Relaxed surfaces of SrBi2O6 (P-31m)

Miller indices refer to the conventional cell with roughly a = 5.5 Å, c = 5.3 Å. A slab's termination, or an adsorbate's site, needn't be the most stable one. Unless it was free, the lattice is the bulk crystal's, which may come from another functional.

A (0001) slab (16 Bi, 48 O and 8 Sr atoms), relaxed in r2SCAN:
72
Lattice="5.5711 9.6494 0 -5.5711 9.6494 0 0 0 26.1384" pbc="T T F"
Sr -5.48 9.628 8.226
Sr 0.065 9.641 8.225
O 1.632 6.839 9.126
O -3.959 6.901 9.076
O -3.333 9.658 9.139
O -3.949 12.443 9.089
O 1.648 12.439 9.091
O -0.703 4.819 9.21
O -1.062 7.857 9.224
O 4.483 7.884 9.236
O 2.184 9.636 9.182
O -1.061 11.443 9.199
O 4.501 11.402 9.231
O -0.678 14.49 9.178
Bi 0.001 3.232 10.337
Bi 0.017 12.906 10.313
Bi 0.007 16.07 10.329
Bi 0 6.396 10.353
Bi -2.801 8.024 10.398
Bi 2.753 8.008 10.431
Bi -2.796 11.297 10.386
Bi 2.759 11.273 10.411
O 1.006 1.772 11.539
O -1.749 3.048 11.53
O 0.787 4.811 11.523
O -1.766 6.59 11.526
O -2.077 9.66 11.526
O 0.982 11.438 11.54
O -1.738 12.716 11.507
O 0.802 14.485 11.494
O -1.74 16.236 11.536
O 0.994 17.537 11.54
O 0.975 7.867 11.568
O 3.464 9.646 11.566
Sr -2.779 4.817 13.054
Sr -0.032 9.674 13.086
Sr 5.553 9.652 13.083
Sr -2.76 14.455 13.052
O -0.711 4.839 14.599
O -3.759 6.6 14.604
O 1.807 6.592 14.598
O -1.029 7.912 14.638
O 1.984 9.633 14.634
O -3.593 9.651 14.648
O -1.075 11.421 14.632
O 4.512 11.427 14.612
O -3.796 12.705 14.611
O 1.763 12.684 14.596
O -0.698 14.468 14.608
O -1.014 17.525 14.622
Bi -0.008 3.198 15.738
Bi 0.026 6.469 15.731
Bi 0.036 16.092 15.74
Bi -2.792 8.076 15.821
Bi 2.799 8.062 15.801
Bi -2.823 11.241 15.831
Bi 2.759 11.227 15.805
Bi 0 12.826 15.754
O -1.754 3.057 16.917
O -1.695 6.626 16.931
O 3.479 9.653 16.937
O -1.748 12.724 16.933
O -1.69 16.262 16.929
O 0.541 4.824 16.989
O -2.124 9.663 16.977
O 1.12 11.633 17.037
O 0.594 14.454 16.985
O 1.107 2.027 17.05
O 1.201 7.564 17.062
O 1.173 17.229 17.066
Sr 2.675 4.88 17.915
Sr 2.724 14.511 17.927

A (0001) slab with CO added as an adsorbate (16 Bi, 1 C, 49 O and 8 Sr atoms), relaxed in r2SCAN with the first 22 atoms held:
74
Lattice="5.5711 9.6494 0 -5.5711 9.6494 0 0 0 26.1384" pbc="T T F"
Sr 0.095 9.451 6.987
Sr 0.095 19.099 6.986
O 1.47 7.003 7.817
O 1.469 16.655 7.817
O -0.681 4.784 7.937
O -3.351 9.686 7.912
O 2.222 9.684 7.91
O -3.786 12.553 7.876
O 1.785 12.553 7.876
O -0.68 14.434 7.938
O -0.935 1.697 7.977
O -1.206 7.784 7.953
O 4.366 7.786 7.956
O -0.937 11.351 7.975
Bi 0.1 3.229 9.056
Bi -0.079 6.392 9.098
Bi -2.714 11.287 9.128
Bi 2.857 11.286 9.128
Bi 0.1 12.879 9.057
Bi -0.078 16.043 9.1
Bi -2.884 8.023 9.184
Bi 2.687 8.021 9.184
O 0.802 4.856 10.246
O 0.802 14.506 10.247
O -1.636 3.013 10.277
O -1.845 6.548 10.27
O 3.728 6.549 10.272
O 0.896 7.907 10.291
O -2.079 9.625 10.295
O 3.487 9.625 10.297
O -4.472 11.463 10.296
O 1.099 11.463 10.295
O -1.635 12.663 10.278
O 0.897 17.557 10.292
Sr -0.021 0.091 11.833
Sr -0.016 9.746 11.834
Sr -2.772 14.382 11.802
Sr 2.797 14.38 11.801
O 1.691 3.022 13.347
O -0.712 4.839 13.338
O -3.703 6.58 13.326
O 1.872 6.561 13.347
O 1.693 12.658 13.341
O -0.706 14.5 13.338
O -0.95 7.921 13.351
O -3.582 9.637 13.371
O 1.973 9.617 13.393
O 4.425 11.449 13.362
O -1.14 11.467 13.362
O -0.963 17.573 13.361
Bi -0.071 3.181 14.509
Bi 0.078 6.447 14.45
Bi -2.721 8.086 14.51
Bi 2.845 8.074 14.539
Bi -0.062 12.847 14.509
Bi 0.086 16.109 14.451
Bi 2.687 11.239 14.583
Bi -2.875 11.251 14.579
O 0.54 4.79 15.731
O -1.614 6.685 15.663
O -2.106 9.681 15.687
O 3.454 9.677 15.703
O -1.838 12.778 15.664
O 3.732 12.752 15.668
O 0.584 14.456 15.716
O -1.598 16.328 15.68
O 1.017 1.929 15.765
O -4.288 7.529 15.794
O 1.292 7.468 15.819
O 1.007 11.584 15.767
Sr 2.672 5.012 16.648
Sr -2.868 5 16.687
C -2.963 7.432 18.381
O -2.959 8.502 18.721

A (0001) slab with H2O added as an adsorbate (16 Bi, 2 H, 49 O and 8 Sr atoms), relaxed in r2SCAN with the first 22 atoms held:
75
Lattice="5.5711 9.6494 0 -5.5711 9.6494 0 0 0 26.1384" pbc="T T F"
Sr 0.095 9.451 6.987
Sr 0.095 19.099 6.986
O 1.47 7.003 7.817
O 1.469 16.655 7.817
O -0.681 4.784 7.937
O -3.351 9.686 7.912
O 2.222 9.684 7.91
O -3.786 12.553 7.876
O 1.785 12.553 7.876
O -0.68 14.434 7.938
O -0.935 1.697 7.977
O -1.206 7.784 7.953
O 4.366 7.786 7.956
O -0.937 11.351 7.975
Bi 0.1 3.229 9.056
Bi -0.079 6.392 9.098
Bi -2.714 11.287 9.128
Bi 2.857 11.286 9.128
Bi 0.1 12.879 9.057
Bi -0.078 16.043 9.1
Bi -2.884 8.023 9.184
Bi 2.687 8.021 9.184
O 0.803 4.856 10.244
O 0.803 14.506 10.247
O -1.637 3.013 10.278
O -1.844 6.548 10.268
O 3.728 6.55 10.272
O 0.897 7.904 10.289
O -2.078 9.625 10.295
O 3.487 9.624 10.296
O -4.474 11.46 10.294
O 1.098 11.462 10.297
O -1.639 12.668 10.277
O 0.898 17.556 10.293
Sr -0.024 0.093 11.834
Sr -0.008 9.717 11.831
Sr -2.779 14.394 11.804
Sr 2.801 14.396 11.802
O -0.664 4.829 13.299
O 1.825 6.662 13.276
O -1.046 7.885 13.301
O -3.81 12.631 13.336
O -3.62 9.606 13.395
O 2.026 9.713 13.361
O -1.082 11.396 13.387
O 4.5 11.473 13.392
O 1.746 12.72 13.394
O -0.734 14.447 13.354
O 1.793 16.179 13.35
O -0.978 17.57 13.36
Bi 0.057 6.478 14.4
Bi 0.019 3.227 14.509
Bi -2.784 8.024 14.522
Bi 2.808 8.119 14.498
Bi -0.039 12.809 14.524
Bi -0.002 16.079 14.474
Bi -2.844 11.193 14.584
Bi 2.77 11.282 14.602
O 0.719 4.881 15.639
O -1.646 6.596 15.621
O 3.819 6.638 15.631
O -1.742 3.154 15.684
O 1.1 7.766 15.676
O -2.131 9.601 15.695
O 3.478 9.675 15.701
O -1.77 12.639 15.703
O 1.086 1.997 15.799
O 1.125 11.664 15.824
O 0.447 14.446 15.783
O 1.229 17.108 15.819
Sr 2.621 14.611 16.644
Sr 2.779 4.844 16.792
H 1.388 7.237 17.2
O 1.73 6.823 18.051
H 2.178 7.555 18.484

A (0001) slab (16 Bi, 48 O and 8 Sr atoms), relaxed in r2SCAN with the first 22 atoms held:
72
Lattice="5.5711 9.6494 0 -5.5711 9.6494 0 0 0 26.1384" pbc="T T F"
Sr 0.095 9.451 6.987
Sr 0.095 19.099 6.986
O 1.47 7.003 7.817
O 1.469 16.655 7.817
O -0.681 4.784 7.937
O -3.351 9.686 7.912
O 2.222 9.684 7.91
O -3.786 12.553 7.876
O 1.785 12.553 7.876
O -0.68 14.434 7.938
O -0.935 1.697 7.977
O -1.206 7.784 7.953
O 4.366 7.786 7.956
O -0.937 11.351 7.975
Bi 0.1 3.229 9.056
Bi -0.079 6.392 9.098
Bi -2.714 11.287 9.128
Bi 2.857 11.286 9.128
Bi 0.1 12.879 9.057
Bi -0.078 16.043 9.1
Bi -2.884 8.023 9.184
Bi 2.687 8.021 9.184
O 0.801 4.856 10.247
O 0.803 14.506 10.247
O -1.636 3.013 10.277
O -1.845 6.548 10.27
O 3.727 6.548 10.271
O 0.896 7.907 10.291
O -2.081 9.625 10.296
O 3.488 9.624 10.297
O -4.472 11.463 10.296
O 1.099 11.462 10.295
O -1.636 12.663 10.278
O 0.897 17.557 10.292
Sr -0.02 0.095 11.833
Sr -0.019 9.744 11.834
Sr -2.775 14.38 11.8
Sr 2.797 14.381 11.8
O 1.678 3.012 13.337
O -0.712 4.851 13.337
O -3.691 6.568 13.342
O 1.88 6.569 13.343
O 1.678 12.661 13.336
O -0.713 14.5 13.336
O -0.95 7.927 13.364
O -3.597 9.618 13.388
O 1.974 9.618 13.389
O -1.159 11.461 13.355
O 4.413 11.462 13.356
O -0.95 17.577 13.364
Bi 0.089 16.102 14.449
Bi -0.08 3.189 14.504
Bi 0.089 6.454 14.45
Bi -2.716 8.082 14.536
Bi 2.855 8.082 14.537
Bi -0.08 12.838 14.503
Bi -2.894 11.246 14.577
Bi 2.678 11.246 14.577
O 0.556 4.79 15.722
O -1.589 6.689 15.679
O -2.114 9.69 15.696
O 3.458 9.691 15.696
O -1.858 12.776 15.655
O 3.713 12.778 15.655
O 0.554 14.439 15.721
O -1.589 16.338 15.68
O 0.992 1.923 15.757
O -4.263 7.467 15.818
O 1.308 7.469 15.818
O 0.993 11.573 15.756
Sr -2.892 5.025 16.647
Sr 2.682 5.023 16.648
